Relaxed point defects in Zn (P63/mmc)

Each is one defect in a periodic cell, named by the atoms that it adds and removes. Nearby atoms may have rearranged, and its site needn't be the most stable one. Unless it was free, the lattice is the bulk crystal's, which may come from another functional.

One Zn vacancy (Zn63), relaxed in r2SCAN:
63
Lattice="0 0 9.6258 10.4919 0 0 -5.2459 9.0863 0" pbc="T T T"
Zn 2.573 1.51 1.203
Zn 5.246 1.502 1.203
Zn 7.919 1.51 1.203
Zn -1.283 3.745 1.203
Zn 1.283 3.745 1.203
Zn 3.927 3.782 1.203
Zn 6.565 3.782 1.203
Zn 0 6.04 1.203
Zn -2.612 6.064 1.203
Zn 2.612 6.064 1.203
Zn 5.246 6.066 1.203
Zn -1.327 8.338 1.203
Zn 1.327 8.338 1.203
Zn -3.956 8.374 1.203
Zn 3.956 8.374 1.203
Zn 1.296 0.766 3.512
Zn 9.196 0.766 3.512
Zn 0 3.011 3.512
Zn 3.931 0.758 3.62
Zn 6.561 0.758 3.62
Zn 2.608 3.02 3.569
Zn 5.246 3.023 3.588
Zn 7.884 3.02 3.569
Zn -1.311 5.297 3.62
Zn 1.311 5.297 3.62
Zn 3.929 5.303 3.588
Zn 6.562 5.303 3.588
Zn -2.626 7.574 3.62
Zn 0 7.572 3.596
Zn 2.626 7.574 3.62
Zn 5.246 7.589 3.569
Zn 0 1.514 6.016
Zn 2.618 1.515 6.016
Zn 5.246 1.52 6.016
Zn 7.874 1.515 6.016
Zn -1.309 3.781 6.016
Zn 1.309 3.781 6.016
Zn 3.934 3.786 6.016
Zn 6.558 3.786 6.016
Zn -2.628 6.054 6.016
Zn 0 6.057 6.016
Zn 2.628 6.054 6.016
Zn 5.246 6.058 6.016
Zn -3.938 8.333 6.016
Zn -1.312 8.329 6.016
Zn 1.312 8.329 6.016
Zn 3.938 8.333 6.016
Zn 3.931 0.758 8.412
Zn 6.561 0.758 8.412
Zn 5.246 3.023 8.444
Zn -1.311 5.297 8.412
Zn 1.311 5.297 8.412
Zn 3.929 5.303 8.444
Zn 6.562 5.303 8.444
Zn -2.626 7.574 8.412
Zn 0 7.572 8.436
Zn 2.626 7.574 8.412
Zn 1.296 0.766 8.521
Zn 9.196 0.766 8.521
Zn 0 3.011 8.521
Zn 2.608 3.02 8.464
Zn 7.884 3.02 8.464
Zn 5.246 7.589 8.464
